Relaxed structures from a DFT study of a free-standing (010) film of 7 cation layers cut from monoclinic (P21/c) Hf0.5Zr0.5O2; Hf and Zr in alternate planes, bare

They can include metastable forms, forms that only their symmetry keeps from distorting, and reference structures, such as a clean host or a free molecule. Many lattices were held, and may come from another functional. Learned potentials proposed many of the starting structures, and made any amorphous part.

A film (7 Hf, 28 O and 7 Zr atoms), relaxed in r2SCAN+rVV10:
42
Lattice="5.1073 0 0 0.8419 5.2008 0 0 0 31.4" pbc="T T F"
O 5.508 2.527 7.014
O 3.406 5.144 7.005
Zr 1.496 1.242 8.033
Hf 4.458 3.833 8.088
O 0.85 5.14 8.837
O 2.961 2.547 8.886
O 5.509 2.654 9.65
O 3.448 5.097 9.605
Zr 4.028 1.195 10.452
Hf 1.878 3.892 10.458
O 0.631 0.538 11.346
O 3.188 2.712 11.611
O 3.179 0.186 12.095
O 0.858 3.332 12.165
Zr 1.687 1.512 12.892
Hf 4.314 3.743 13.31
O 5.03 1.771 13.912
O 2.257 0.094 14.414
O 2.741 2.721 14.414
O 5.47 4.369 14.829
Zr 3.87 1.093 15.467
Hf 2.082 4.111 15.927
O 0.502 0.823 16.536
O 3.207 2.507 16.989
O 3.69 5.087 16.993
O 0.902 3.452 17.466
Zr 1.634 1.458 18.087
Hf 4.258 3.7 18.501
O 5.046 1.86 19.183
O 2.818 5.045 19.349
O 2.755 2.534 19.784
O 5.359 4.625 20.021
Zr 4.064 1.282 20.903
Hf 1.933 3.993 20.969
O 0.433 2.538 21.732
O 2.531 0.047 21.812
O 2.974 2.66 22.51
O 0.856 5.195 22.551
Hf 4.459 3.926 23.302
Zr 1.501 1.332 23.367
O 2.583 0.01 24.395
O 5.516 2.641 24.376
